Relaxed surfaces of Y2InOs3 (R-3m)

Miller indices refer to the conventional cell with roughly a = 5.5 Å, c = 13.2 Å. A slab's termination, or an adsorbate's site, needn't be the most stable one. Unless it was free, the lattice is the bulk crystal's, which may come from another functional.

A (0001) slab (6 In, 18 Os and 12 Y atoms), relaxed in r2SCAN with the first 14 atoms held:
36
Lattice="5.3823 0 0 0 9.3224 0 0 0 29.0515" pbc="T T F"
In 0 3.107 12.234
In 2.691 7.769 12.234
Y 0 0 12.92
Y 2.691 4.661 12.92
Os 2.691 0 14.526
Os 1.346 2.331 14.526
Os 4.037 2.331 14.526
Os 0 4.661 14.526
Os 1.346 6.992 14.526
Os 4.037 6.992 14.526
Y 0 0 16.132
Y 2.691 4.661 16.132
In 2.691 1.554 16.818
In 0 6.215 16.818
In 0 0.01 7.576
Y 2.691 1.758 8.397
Y 0 6.254 8.481
Os 1.42 8.586 9.924
Os 3.962 8.586 9.924
Os 0 1.514 9.954
Os 1.342 3.928 9.98
Os 4.04 3.928 9.98
Os 2.691 6.083 10.011
Y 2.691 1.564 11.577
Y 0 6.231 11.628
Y 0 3.092 17.424
Y 2.691 7.758 17.474
Os 2.691 3.24 19.04
Os 1.42 0.736 19.128
Os 3.962 0.736 19.128
Os 1.342 5.395 19.071
Os 4.04 5.395 19.071
Os 0 7.808 19.098
Y 0 3.069 20.57
Y 2.691 7.564 20.654
In 0 9.312 21.475

A (0001) slab (3 In, 9 Os and 6 Y atoms), relaxed in r2SCAN with the first 6 atoms held:
18
Lattice="5.3823 0 0 -2.6911 4.6612 0 0 0 28.3655" pbc="T T F"
In 0 3.107 12.234
Y 0 0 12.92
Os 2.691 0 14.526
Os -1.346 2.331 14.526
Os 1.346 2.331 14.526
Y 0 0 16.132
In 0 0 7.57
Y 2.691 1.554 8.382
Os 0 1.55 9.949
Os -1.349 3.886 9.949
Os 1.349 3.886 9.949
Y 2.691 1.554 11.577
In 2.691 1.554 16.811
Y 0 3.107 17.395
Os 1.3 0.751 19.057
Os 4.082 0.751 19.057
Os 2.691 3.16 19.057
Y 0 3.107 20.503
